HfTiW2C3 (Cm)

HfTiW2C3 was built from Ti2W2C3 (C2/m; itself a constructed crystal) by making a 1 + 1 superlattice of Ti and Nb (100) planes (on the ordered crystal's own axes), then replacing Nb by Hf.

Method
VASP relaxed the cell in r2SCAN, with PBE PAW potentials (C, Ti_sv, Hf_pv, W_sv), a 520 eV cutoff, Gaussian smearing of 0.1 eV. That geometry also served for RPA@r2SCAN (VASP). A copy was also relaxed with the machine-learned potential PET-OMat-S and mBEEF (VASP).

Computing times, on virtual CPUs of a shared Intel Xeon server
Method | k-points | One run
r2SCAN (VASP) | 13×13×8 | not given
r2SCAN (GPAW) | 13×13×8 | 16 min on 8 CPUs
mBEEF (VASP) | 13×13×8 | not given
RPA@r2SCAN (VASP) | n/a | not given
PET-OMat-S | n/a | under 1 s on 1 CPU
One run is the wall time to compute the 7-atom cell from scratch, at fixed geometry with those k-points, plus any analysis of its bands, orbitals and charges, which differs between methods. The RPA's time for a cell covers about twenty starts of its program, on the primitive cell and several k-meshes, which count as one run.

The formation energy's elemental references include diamond-cubic C. The RPA's numerical error is about 5 meV per atom in a crystal with a clear gap and 15 in one without, or at times three times that, so it doesn't resolve smaller differences. mBEEF is a meta-GGA that was fitted to molecules, solids and adsorption together. The density of states is a broadened average over interpolated bands, and can be 20% or more from the value at the Fermi level itself.

Structure
Monoclinic, Cm (No. 8), with a = 10.365 Å, b = 3.114 Å, c = 5.333 Å, β = 103.0°
C 2a (0.0038, 0, 0.990), 2a (0.2485, 0, 0.750), 2a (0.7444, 0, 0.247)
Hf 2a (0.3793, 0, 0.140)
Ti 2a (0.6251, 0, 0.869)
W 2a (0.1335, 0, 0.361), 2a (0.8654, 0, 0.641)

Stability
At 0 K, PET-OMat-S finds no imaginary vibration in a supercell of 56 atoms.

Properties
Property | Method and value
Formation energy (eV/atom) | r2SCAN gives −0.616, RPA@r2SCAN gives −0.544, PET-OMat-S gives −0.540, mBEEF gives −0.522
Volume per atom (Å³) | r2SCAN gives 11.98, PET-OMat-S gives 12.07, mBEEF gives 11.75
Bulk modulus (GPa) | PET-OMat-S gives 241
Density of states at E_F (states/eV per atom) | r2SCAN gives 0.36, mBEEF gives 0.36

It has no band gap in r2SCAN.